Relaxed structures from a DFT study of cyclo[CCCH2CH2CCHCHCH2] adsorbed on Rh(211)

They can include metastable forms and reference structures, such as a clean host or a free molecule. Learned potentials proposed many of the starting structures, and made any amorphous part.

A slab (C8H8Rh72), relaxed in rev-vdW-DF2 with the first 36 atoms held:
88
Lattice="10.4379 0 0 -2.0876 10.227 0 0 0 25" pbc="T T F"
Rh 9.394 0.852 6
Rh 7.307 2.557 6
Rh 5.219 4.261 6
Rh 3.131 5.966 6
Rh 1.044 7.67 6
Rh -1.044 9.375 6
Rh 3.479 0 6.778
Rh 1.392 1.704 6.778
Rh -0.696 3.409 6.778
Rh 7.654 5.114 6.778
Rh 5.567 6.818 6.778
Rh 3.479 8.523 6.778
Rh 5.915 0.852 7.556
Rh 3.827 2.557 7.556
Rh 1.74 4.261 7.556
Rh -0.348 5.966 7.556
Rh 8.002 7.67 7.556
Rh 5.915 9.375 7.556
Rh 0 0 8.334
Rh 8.35 1.704 8.334
Rh 6.263 3.409 8.334
Rh 4.175 5.114 8.334
Rh 2.088 6.818 8.334
Rh 0 8.523 8.334
Rh 2.436 0.852 9.112
Rh 0.348 2.557 9.112
Rh 8.698 4.261 9.112
Rh 6.611 5.966 9.112
Rh 4.523 7.67 9.112
Rh 2.436 9.375 9.112
Rh 6.959 0 9.89
Rh 4.871 1.704 9.89
Rh 2.783 3.409 9.89
Rh 0.696 5.114 9.89
Rh -1.392 6.818 9.89
Rh 6.959 8.523 9.89
Rh 9.382 0.842 10.646
Rh -1.047 9.362 10.644
Rh 7.292 2.545 10.655
Rh 5.205 4.257 10.653
Rh 3.119 5.958 10.667
Rh 1.035 7.659 10.662
Rh 1.386 1.66 11.409
Rh 9.713 3.377 11.396
Rh 7.637 5.092 11.399
Rh 5.554 6.813 11.395
Rh 3.459 8.515 11.408
Rh 1.365 10.209 11.426
Rh 5.91 0.854 12.184
Rh 3.816 2.557 12.177
Rh 1.743 4.268 12.18
Rh -0.33 5.959 12.191
Rh 8.006 7.665 12.177
Rh 5.909 9.379 12.169
Rh 6.238 3.406 13.023
Rh 4.169 5.126 13.032
Rh 2.08 6.82 13.047
Rh -0.015 8.518 13.012
Rh 0.008 0.012 13.066
Rh 8.339 1.721 13.147
Rh 0.324 2.595 13.663
Rh 8.634 4.305 13.683
Rh 6.578 5.963 13.699
Rh 4.504 7.664 13.722
Rh 2.412 9.366 13.714
Rh 2.425 0.834 13.852
Rh 4.856 1.662 14.416
Rh 9.016 6.789 14.417
Rh 6.941 8.509 14.418
Rh 4.865 10.197 14.439
Rh 2.786 3.357 14.455
Rh 0.616 5.003 14.53
C 9.823 0.132 15.018
C 8.673 0.995 15.095
C 0.254 3.209 15.586
C 1.672 1.052 15.872
H 8.721 3.989 15.92
C 1.502 2.525 15.968
C 0.488 0.089 16.068
H -1.173 9.298 16.077
C 8.507 1.876 16.317
C 9.373 3.183 16.335
H 7.457 2.196 16.416
H 2.531 0.714 16.471
H 2.154 3.028 16.722
H 0.055 0.258 17.077
H 8.742 1.267 17.208
H 9.55 3.473 17.389

A slab (C8H8Rh72), relaxed in rev-vdW-DF2 with the first 36 atoms held:
88
Lattice="10.4379 0 0 -2.0876 10.227 0 0 0 25" pbc="T T F"
Rh 9.394 0.852 6
Rh 7.307 2.557 6
Rh 5.219 4.261 6
Rh 3.131 5.966 6
Rh 1.044 7.67 6
Rh -1.044 9.375 6
Rh 3.479 0 6.778
Rh 1.392 1.704 6.778
Rh -0.696 3.409 6.778
Rh 7.654 5.114 6.778
Rh 5.567 6.818 6.778
Rh 3.479 8.523 6.778
Rh 5.915 0.852 7.556
Rh 3.827 2.557 7.556
Rh 1.74 4.261 7.556
Rh -0.348 5.966 7.556
Rh 8.002 7.67 7.556
Rh 5.915 9.375 7.556
Rh 0 0 8.334
Rh 8.35 1.704 8.334
Rh 6.263 3.409 8.334
Rh 4.175 5.114 8.334
Rh 2.088 6.818 8.334
Rh 0 8.523 8.334
Rh 2.436 0.852 9.112
Rh 0.348 2.557 9.112
Rh 8.698 4.261 9.112
Rh 6.611 5.966 9.112
Rh 4.523 7.67 9.112
Rh 2.436 9.375 9.112
Rh 6.959 0 9.89
Rh 4.871 1.704 9.89
Rh 2.783 3.409 9.89
Rh 0.696 5.114 9.89
Rh -1.392 6.818 9.89
Rh 6.959 8.523 9.89
Rh 9.386 0.843 10.66
Rh 7.3 2.544 10.665
Rh 5.209 4.245 10.667
Rh 3.128 5.955 10.66
Rh 1.038 7.661 10.652
Rh -1.053 9.363 10.661
Rh 1.377 1.685 11.406
Rh 9.73 3.388 11.446
Rh 7.637 5.093 11.402
Rh 5.566 6.798 11.398
Rh 3.47 8.508 11.399
Rh 1.367 10.209 11.408
Rh 5.903 0.861 12.188
Rh 3.812 2.576 12.219
Rh 1.744 4.254 12.17
Rh -0.36 5.976 12.164
Rh 8.012 7.654 12.181
Rh 5.927 9.367 12.185
Rh 8.347 1.686 13.035
Rh 6.264 3.412 13.05
Rh 4.178 5.126 13.034
Rh 2.093 6.817 13.019
Rh 0.005 8.496 13.038
Rh 8.354 10.2 13.033
Rh 2.451 0.814 13.695
Rh 6.608 5.968 13.704
Rh 4.529 7.664 13.703
Rh 2.445 9.36 13.704
Rh 0.35 2.456 13.792
Rh 8.651 4.245 13.781
Rh 4.85 1.647 14.432
Rh 0.675 5.027 14.44
Rh 6.94 8.477 14.429
Rh 4.846 10.181 14.421
Rh 2.761 3.376 14.533
Rh -1.381 6.829 14.535
C 9.42 4.383 15.64
C 0.303 2.302 15.901
C 1.711 4.382 16.04
C -0.603 5.672 16.002
H 0.276 1.237 16.17
H 8.597 2.48 16.202
C 1.567 2.987 16.295
C 9.504 3.078 16.391
H 2.294 6.382 16.581
C 1.738 5.535 17.009
H 2.156 2.527 17.105
C 0.235 5.975 17.243
H 9.572 3.253 17.486
H 0.212 7.046 17.487
H 2.204 5.261 17.973
H -0.187 5.427 18.105

A slab (C8H8Rh72), relaxed in rev-vdW-DF2 with the first 36 atoms held:
88
Lattice="10.4379 0 0 -2.0876 10.227 0 0 0 25" pbc="T T F"
Rh 9.394 0.852 6
Rh 7.307 2.557 6
Rh 5.219 4.261 6
Rh 3.131 5.966 6
Rh 1.044 7.67 6
Rh -1.044 9.375 6
Rh 3.479 0 6.778
Rh 1.392 1.704 6.778
Rh -0.696 3.409 6.778
Rh 7.654 5.114 6.778
Rh 5.567 6.818 6.778
Rh 3.479 8.523 6.778
Rh 5.915 0.852 7.556
Rh 3.827 2.557 7.556
Rh 1.74 4.261 7.556
Rh -0.348 5.966 7.556
Rh 8.002 7.67 7.556
Rh 5.915 9.375 7.556
Rh 0 0 8.334
Rh 8.35 1.704 8.334
Rh 6.263 3.409 8.334
Rh 4.175 5.114 8.334
Rh 2.088 6.818 8.334
Rh 0 8.523 8.334
Rh 2.436 0.852 9.112
Rh 0.348 2.557 9.112
Rh 8.698 4.261 9.112
Rh 6.611 5.966 9.112
Rh 4.523 7.67 9.112
Rh 2.436 9.375 9.112
Rh 6.959 0 9.89
Rh 4.871 1.704 9.89
Rh 2.783 3.409 9.89
Rh 0.696 5.114 9.89
Rh -1.392 6.818 9.89
Rh 6.959 8.523 9.89
Rh 9.383 0.845 10.648
Rh 1.041 7.654 10.647
Rh -1.041 9.357 10.635
Rh 7.296 2.542 10.657
Rh 5.208 4.253 10.659
Rh 3.13 5.958 10.657
Rh 1.374 1.68 11.418
Rh 9.72 3.381 11.407
Rh 7.636 5.097 11.389
Rh 5.551 6.8 11.401
Rh 3.46 8.506 11.401
Rh 1.369 10.209 11.411
Rh 5.923 0.871 12.187
Rh 3.81 2.566 12.198
Rh 1.738 4.253 12.178
Rh -0.332 5.959 12.176
Rh 7.995 7.675 12.177
Rh 5.901 9.376 12.179
Rh 6.258 3.41 13.031
Rh 2.093 6.805 13.035
Rh 0.021 8.505 13.004
Rh -2.044 10.192 13.017
Rh 4.168 5.091 13.051
Rh 8.342 1.715 13.174
Rh 8.648 4.309 13.675
Rh 6.592 5.968 13.706
Rh 4.518 7.648 13.709
Rh 2.449 9.353 13.693
Rh 2.476 0.806 13.772
Rh 0.302 2.508 13.821
Rh 4.881 1.663 14.421
Rh 0.63 5.112 14.432
Rh 9.013 6.787 14.404
Rh 6.939 8.581 14.436
Rh 4.798 10.161 14.441
Rh 2.694 3.349 14.551
C 9.994 0.151 15.005
C 9.311 1.428 14.994
C 0.911 2.917 15.694
C 1.975 0.614 15.802
H -1.203 9.006 16
C -1.442 10.086 16.03
C 1.981 2.057 16.128
H 8.082 2.728 16.226
H 2.799 0.077 16.296
C 9.049 2.208 16.296
H -0.673 4.279 16.385
C -0.263 3.273 16.593
H 2.522 2.35 17.047
H 0.271 0.077 17.053
H 8.979 1.492 17.134
H 0.032 3.247 17.658
